Relaxed structures: P63/mmc NbSe2(0001) on I4/mmm Ba4Sb2O(101)

14 cells of NbSe2(0001) on 3 of Ba4Sb2O(101), with [10-10] along [1-3-1]; the film is strained by +5.0% and −2.3% in the plane and −0.5% along its normal. The learned potential PET-MAD placed the film on the substrate, for up to three pairs of terminations. DFT then relaxed up to 6 Å on each side of the interface, with the rest of the substrate held and the rest of the film rigid, and the same atoms of each slab alone.

The interface (60 Ba, 28 Nb, 15 O, 30 Sb and 56 Se atoms), relaxed in r2SCAN+rVV10:
189
Lattice="-7.8769 -9.4861 0 7.8769 -9.4861 0 0 0 50.4" pbc="T T F"
Ba -2.631 -11.876 7.26
Ba 2.62 -11.876 7.26
Ba -0.005 -2.389 7.26
O -5.257 -11.181 7.501
O -0.006 -11.181 7.501
O 5.246 -11.181 7.501
Ba -5.257 -8.896 8.43
Ba -0.006 -8.896 8.43
Ba 5.245 -8.896 8.43
Sb -2.622 -14.859 9.157
Sb 2.629 -14.859 9.157
Sb 0.004 -5.372 9.157
Ba -5.251 -12.638 9.688
Ba 0.001 -12.638 9.688
Ba 5.252 -12.638 9.688
Sb -2.632 -10.058 10.43
Sb 2.62 -10.058 10.43
Sb -0.006 -0.572 10.43
Ba 0.002 -16.134 11.444
Ba -2.624 -6.648 11.444
Ba 2.627 -6.648 11.444
Ba -2.626 -13.158 12.284
O 0 -13.158 12.284
Ba 2.626 -13.158 12.284
O -2.626 -3.672 12.284
Ba 0 -3.672 12.284
O 2.626 -3.672 12.284
Ba -5.251 -10.171 13.144
Ba 0 -10.171 13.144
Ba 5.251 -10.171 13.144
Sb -5.251 -6.809 14.113
Sb 0 -6.809 14.113
Sb 5.251 -6.809 14.113
Ba 0 -13.885 14.807
Ba -2.626 -4.399 14.807
Ba 2.626 -4.399 14.807
Sb -2.626 -11.475 15.501
Sb 2.626 -11.475 15.501
Sb 0 -1.989 15.501
Ba 0 -17.598 16.47
Ba -2.626 -8.112 16.47
Ba 2.626 -8.112 16.47
Ba -2.626 -14.612 17.33
O 0 -14.612 17.33
Ba 2.626 -14.612 17.33
O -2.626 -5.126 17.33
Ba 0 -5.126 17.33
O 2.626 -5.126 17.33
Ba -5.251 -11.625 18.19
Ba 0 -11.625 18.19
Ba 5.251 -11.625 18.19
Sb -5.251 -8.263 19.159
Sb 0 -8.263 19.159
Sb 5.251 -8.263 19.159
Ba 0 -15.338 19.853
Ba -2.626 -5.852 19.853
Ba 2.626 -5.852 19.853
Sb -2.626 -12.928 20.547
Sb 2.626 -12.928 20.547
Sb 0 -3.442 20.547
Ba -2.626 -9.566 21.516
Ba 2.626 -9.566 21.516
Ba 0 -0.08 21.516
O 0 -16.065 22.376
Ba -5.251 -6.579 22.376
O -2.626 -6.579 22.376
Ba 0 -6.579 22.376
O 2.626 -6.579 22.376
Ba 5.251 -6.579 22.376
Ba 0 -13.079 23.236
Ba -2.626 -3.592 23.236
Ba 2.626 -3.592 23.236
Sb -5.251 -9.716 24.205
Sb 0 -9.716 24.205
Sb 5.251 -9.716 24.205
Ba 0 -16.792 24.899
Ba -2.626 -7.306 24.899
Ba 2.626 -7.306 24.899
Sb -2.626 -14.382 25.593
Sb 2.626 -14.382 25.593
Sb 0 -4.896 25.593
Ba -2.628 -10.839 26.725
Ba 0.009 -1.345 26.721
Ba 2.622 -10.826 26.766
O 0.01 -17.741 27.286
O -2.625 -8.272 27.261
O 2.631 -8.247 27.264
Ba -0.005 -8.167 27.521
Ba 5.258 -8.155 27.506
Ba -5.239 -8.115 27.506
Ba 2.626 -5.005 28.079
Ba -2.607 -4.938 28.13
Ba -0.001 -14.43 28.154
Sb -5.249 -11.103 29.222
Sb -0.073 -11.111 29.347
Sb 5.286 -11.095 29.328
Sb -2.583 -15.715 30.221
Sb -0.014 -6.214 30.212
Sb 2.67 -15.692 30.271
Ba 0.012 -18.059 30.737
Ba -2.626 -8.562 30.781
Ba 2.667 -8.422 30.89
Ba 0.13 -3.009 31.148
Ba -2.819 -12.571 31.2
Ba 2.599 -12.437 31.187
Se -5.188 -12.619 33.581
Se 1.599 -9.933 33.645
Se -4.596 -9.215 33.584
Se 4.962 -8.534 33.605
Se 2.126 -6.504 33.634
Se -4.076 -5.811 33.582
Se 0.451 -16.624 33.673
Se -2.361 -14.652 33.67
Se 0.962 -13.299 33.73
Se 4.454 -11.916 33.701
Se -1.754 -11.147 33.724
Se -1.2 -7.839 33.686
Se -0.706 -4.513 33.749
Se -0.126 -1.037 33.682
Nb -1.631 -16.489 35.312
Nb 1.858 -15.128 35.327
Nb -1.078 -13.074 35.343
Nb 2.38 -11.738 35.337
Nb -3.894 -11.059 35.282
Nb 5.679 -10.316 35.34
Nb -6.596 -8.981 35.293
Nb 2.928 -8.325 35.29
Nb -3.339 -7.603 35.268
Nb 3.45 -4.942 35.288
Nb -2.787 -4.319 35.346
Nb 0.713 -2.922 35.307
Nb -0.416 -9.65 35.364
Nb 0.147 -6.326 35.358
Se 0.447 -16.664 36.921
Se -2.382 -14.639 36.95
Se 0.998 -13.288 36.944
Se -5.162 -12.607 36.943
Se -1.825 -11.205 36.94
Se 1.622 -9.896 36.947
Se -4.596 -9.213 36.916
Se -1.268 -7.833 36.941
Se -0.673 -4.452 36.945
Se -0.095 -1.068 36.9
Se 4.416 -11.925 36.969
Se 4.936 -8.511 36.967
Se 2.172 -6.508 36.952
Se -4.056 -5.847 37.005
Se -0.355 -14.765 39.961
Se 3.021 -13.41 39.961
Se -3.168 -12.733 39.961
Se 0.207 -11.378 39.961
Se -5.982 -10.7 39.961
Se 3.583 -10.023 39.961
Se -2.606 -9.345 39.961
Se 6.959 -8.667 39.961
Se 0.77 -7.99 39.961
Se -5.419 -7.312 39.961
Se 4.146 -6.635 39.961
Se -2.043 -5.957 39.961
Se 1.333 -4.602 39.961
Se -1.481 -2.569 39.961
Nb -1.684 -16.316 41.59
Nb 1.692 -14.961 41.59
Nb -1.121 -12.928 41.59
Nb 2.255 -11.573 41.59
Nb -3.934 -10.896 41.59
Nb 5.631 -10.218 41.59
Nb -0.558 -9.54 41.59
Nb -6.747 -8.863 41.59
Nb 2.817 -8.185 41.59
Nb -3.372 -7.508 41.59
Nb 0.004 -6.152 41.59
Nb 3.38 -4.797 41.59
Nb -2.809 -4.12 41.59
Nb 0.567 -2.765 41.59
Se -0.357 -14.761 43.24
Se 3.019 -13.406 43.24
Se -3.17 -12.729 43.24
Se 0.206 -11.373 43.24
Se -5.983 -10.696 43.24
Se 3.582 -10.018 43.24
Se -2.607 -9.341 43.24
Se 6.957 -8.663 43.24
Se 0.768 -7.986 43.24
Se -5.421 -7.308 43.24
Se 4.144 -6.63 43.24
Se -2.045 -5.953 43.24
Se 1.331 -4.598 43.24
Se -1.482 -2.565 43.24

The strained slab of P63/mmc NbSe2(0001) alone (28 Nb and 56 Se atoms), relaxed in r2SCAN+rVV10:
84
Lattice="-7.8769 -9.4861 0 7.8769 -9.4861 0 0 0 23.04" pbc="T T F"
Se 0.455 -16.643 6.724
Se -2.358 -14.61 6.724
Se 1.018 -13.256 6.721
Se -5.17 -12.578 6.726
Se 4.393 -11.899 6.724
Se -1.795 -11.224 6.724
Se 1.581 -9.867 6.726
Se -4.609 -9.19 6.723
Se 4.957 -8.513 6.725
Se -1.232 -7.834 6.724
Se 2.142 -6.479 6.721
Se -4.045 -5.802 6.726
Se -0.67 -4.447 6.723
Se -0.106 -1.06 6.723
Nb -1.588 -16.445 8.379
Nb 1.786 -15.09 8.378
Nb -1.022 -13.059 8.378
Nb 2.349 -11.707 8.378
Nb -3.837 -11.023 8.379
Nb 5.729 -10.35 8.378
Nb -0.465 -9.67 8.378
Nb -6.652 -8.992 8.378
Nb 2.913 -8.311 8.378
Nb -3.275 -7.641 8.379
Nb 0.102 -6.282 8.378
Nb 3.474 -4.933 8.379
Nb -2.712 -4.249 8.379
Nb 0.661 -2.896 8.378
Se 0.459 -16.645 10.017
Se -2.355 -14.612 10.016
Se 1.022 -13.258 10.018
Se -5.166 -12.58 10.014
Se 4.397 -11.901 10.016
Se -1.791 -11.226 10.016
Se 1.585 -9.869 10.014
Se -4.606 -9.191 10.017
Se 4.961 -8.515 10.015
Se -1.228 -7.836 10.017
Se 2.146 -6.481 10.019
Se -4.042 -5.804 10.015
Se -0.667 -4.449 10.017
Se -0.102 -1.061 10.017
Se -0.343 -14.774 12.98
Se 3.033 -13.418 12.98
Se -3.157 -12.741 12.98
Se 0.219 -11.386 12.98
Se -5.97 -10.708 12.98
Se 3.595 -10.031 12.98
Se -2.594 -9.353 12.98
Se 6.971 -8.675 12.98
Se 0.782 -7.998 12.98
Se -5.407 -7.32 12.98
Se 4.158 -6.643 12.98
Se -2.031 -5.965 12.98
Se 1.345 -4.61 12.98
Se -1.469 -2.577 12.98
Nb -1.672 -16.324 14.609
Nb 1.704 -14.969 14.609
Nb -1.109 -12.936 14.609
Nb 2.267 -11.581 14.609
Nb -3.922 -10.904 14.609
Nb 5.643 -10.226 14.609
Nb -0.546 -9.548 14.609
Nb -6.735 -8.871 14.609
Nb 2.829 -8.193 14.609
Nb -3.36 -7.516 14.609
Nb 0.016 -6.16 14.609
Nb 3.392 -4.805 14.609
Nb -2.797 -4.128 14.609
Nb 0.579 -2.773 14.609
Se -0.345 -14.769 16.258
Se 3.031 -13.414 16.258
Se -3.158 -12.737 16.258
Se 0.218 -11.382 16.258
Se -5.971 -10.704 16.258
Se 3.593 -10.026 16.258
Se -2.595 -9.349 16.258
Se 6.969 -8.671 16.258
Se 0.78 -7.994 16.258
Se -5.409 -7.316 16.258
Se 4.156 -6.638 16.258
Se -2.033 -5.961 16.258
Se 1.343 -4.606 16.258
Se -1.47 -2.573 16.258

The interface (60 Ba, 28 Nb, 15 O, 30 Sb and 56 Se atoms), relaxed in r2SCAN+rVV10:
189
Lattice="-7.8769 -9.4861 0 7.8769 -9.4861 0 0 0 50.4" pbc="T T F"
Ba -5.256 -8.617 7.153
Ba -0.005 -8.617 7.153
Ba 5.246 -8.617 7.153
Sb -2.628 -15.021 8.068
Sb 2.624 -15.021 8.068
Sb -0.002 -5.535 8.068
Ba -0.004 -12.741 8.185
Ba -2.629 -3.255 8.185
Ba 2.622 -3.255 8.185
Sb -2.633 -10.108 8.877
Sb 2.619 -10.108 8.877
Sb -0.007 -0.622 8.877
Ba -0.003 -16.327 10.178
Ba -2.629 -6.841 10.178
Ba 2.622 -6.841 10.178
O -0.003 -12.865 10.788
O -2.629 -3.379 10.788
O 2.623 -3.379 10.788
Ba -2.628 -13.136 10.9
Ba 2.623 -13.136 10.9
Ba -0.002 -3.65 10.9
Ba -5.253 -10.278 11.657
Ba -0.001 -10.278 11.657
Ba 5.25 -10.278 11.657
Sb -5.251 -6.809 12.71
Sb 0 -6.809 12.71
Sb 5.251 -6.809 12.71
Ba 0 -13.885 13.404
Ba -2.626 -4.399 13.404
Ba 2.626 -4.399 13.404
Sb -2.626 -11.475 14.098
Sb 2.626 -11.475 14.098
Sb 0 -1.989 14.098
Ba 0 -17.598 15.067
Ba -2.626 -8.112 15.067
Ba 2.626 -8.112 15.067
Ba -2.626 -14.612 15.927
O 0 -14.612 15.927
Ba 2.626 -14.612 15.927
O -2.626 -5.126 15.927
Ba 0 -5.126 15.927
O 2.626 -5.126 15.927
Ba -5.251 -11.625 16.787
Ba 0 -11.625 16.787
Ba 5.251 -11.625 16.787
Sb -5.251 -8.263 17.756
Sb 0 -8.263 17.756
Sb 5.251 -8.263 17.756
Ba 0 -15.338 18.45
Ba -2.626 -5.852 18.45
Ba 2.626 -5.852 18.45
Sb -2.626 -12.928 19.145
Sb 2.626 -12.928 19.145
Sb 0 -3.442 19.145
Ba -2.626 -9.566 20.113
Ba 2.626 -9.566 20.113
Ba 0 -0.08 20.113
O 0 -16.065 20.973
Ba -5.251 -6.579 20.973
O -2.626 -6.579 20.973
Ba 0 -6.579 20.973
O 2.626 -6.579 20.973
Ba 5.251 -6.579 20.973
Ba 0 -13.079 21.834
Ba -2.626 -3.592 21.834
Ba 2.626 -3.592 21.834
Sb -5.251 -9.716 22.802
Sb 0 -9.716 22.802
Sb 5.251 -9.716 22.802
Ba 0 -16.792 23.496
Ba -2.626 -7.306 23.496
Ba 2.626 -7.306 23.496
Sb -2.626 -14.382 24.191
Sb 2.626 -14.382 24.191
Sb 0 -4.896 24.191
Ba -2.626 -11.019 25.159
Ba 2.626 -11.019 25.159
Ba 0 -1.533 25.159
O 0 -17.519 26.019
Ba -5.251 -8.033 26.019
O -2.626 -8.033 26.019
Ba 0 -8.033 26.019
O 2.626 -8.033 26.019
Ba 5.251 -8.033 26.019
Ba -0.007 -14.544 26.893
Ba -2.627 -4.959 26.927
Ba 2.615 -4.974 26.9
Sb -5.178 -11.116 27.838
Sb 0.008 -11.149 27.817
Sb 5.225 -11.094 27.995
Ba 2.561 -8.689 28.557
Ba -2.617 -8.642 28.609
Ba -0.029 -18.197 28.742
Sb 2.623 -15.733 29.044
Sb 0.007 -6.195 29.029
Sb 5.192 -6.284 29.051
Ba -2.529 -12.325 30.323
Ba 2.508 -12.338 30.462
O -7.399 -10.005 30.707
O -2.423 -9.98 30.668
O 2.511 -9.936 30.725
Ba 0.073 -2.818 30.727
Ba -5.105 -9.222 31.302
Ba -0.013 -9.119 31.268
Ba 4.795 -9.036 31.39
Se -2.122 -16.228 33.782
Se 0.719 -14.175 33.793
Se -2.666 -12.81 33.814
Se 3.552 -12.127 33.765
Se -5.998 -11.464 33.802
Se -3.789 -6.066 33.79
Se 2.384 -5.376 33.764
Se -0.987 -4.046 33.808
Se 0.152 -10.851 33.909
Se 6.382 -10.163 33.879
Se -3.172 -9.425 33.894
Se 2.9 -8.719 33.877
Se -6.625 -8.044 33.858
Se -0.434 -7.374 33.923
Nb -1.36 -14.41 35.446
Nb -0.784 -17.728 35.492
Nb 2.086 -15.7 35.477
Nb -4.737 -13.101 35.458
Nb 1.558 -12.394 35.486
Nb -1.924 -11.004 35.541
Nb 4.248 -10.323 35.487
Nb -5.25 -9.607 35.497
Nb 0.93 -8.959 35.549
Nb -2.511 -7.568 35.546
Nb 3.726 -6.866 35.487
Nb 0.414 -5.509 35.502
Nb -3.076 -4.232 35.458
Nb -0.162 -2.252 35.485
Se -2.114 -16.215 37.115
Se 0.687 -14.186 37.085
Se -2.673 -12.86 37.095
Se 3.553 -12.137 37.124
Se -6.011 -11.462 37.084
Se 0.168 -10.829 37.124
Se 6.356 -10.13 37.079
Se 2.982 -8.733 37.131
Se -6.607 -8.062 37.107
Se -0.417 -7.383 37.13
Se -1.01 -4.029 37.101
Se -3.23 -9.436 37.164
Se -3.811 -6.018 37.152
Se 2.402 -5.365 37.156
Se -0.097 -16.057 40.143
Se -3.473 -14.702 40.143
Se 2.716 -14.024 40.143
Se -0.659 -12.669 40.143
Se 5.529 -11.992 40.143
Se -4.035 -11.314 40.143
Se 2.154 -10.636 40.143
Se -7.411 -9.959 40.143
Se -1.222 -9.281 40.143
Se 4.967 -8.604 40.143
Se -4.598 -7.926 40.143
Se 1.591 -7.249 40.143
Se -1.785 -5.894 40.143
Se 1.028 -3.861 40.143
Nb -0.863 -17.894 41.772
Nb 1.951 -15.862 41.772
Nb -1.425 -14.507 41.772
Nb -4.801 -13.151 41.772
Nb 1.388 -12.474 41.772
Nb -1.988 -11.119 41.772
Nb 4.201 -10.441 41.772
Nb -5.364 -9.764 41.772
Nb 0.825 -9.086 41.772
Nb -2.55 -7.731 41.772
Nb 3.638 -7.053 41.772
Nb 0.263 -5.698 41.772
Nb -3.113 -4.343 41.772
Nb -0.3 -2.31 41.772
Se -0.099 -16.061 43.421
Se -3.474 -14.706 43.421
Se 2.715 -14.029 43.421
Se -0.661 -12.674 43.421
Se 5.528 -11.996 43.421
Se -4.037 -11.318 43.421
Se 2.152 -10.641 43.421
Se -7.413 -9.963 43.421
Se -1.224 -9.286 43.421
Se 4.965 -8.608 43.421
Se -4.6 -7.931 43.421
Se 1.589 -7.253 43.421
Se -1.786 -5.898 43.421
Se 1.027 -3.865 43.421
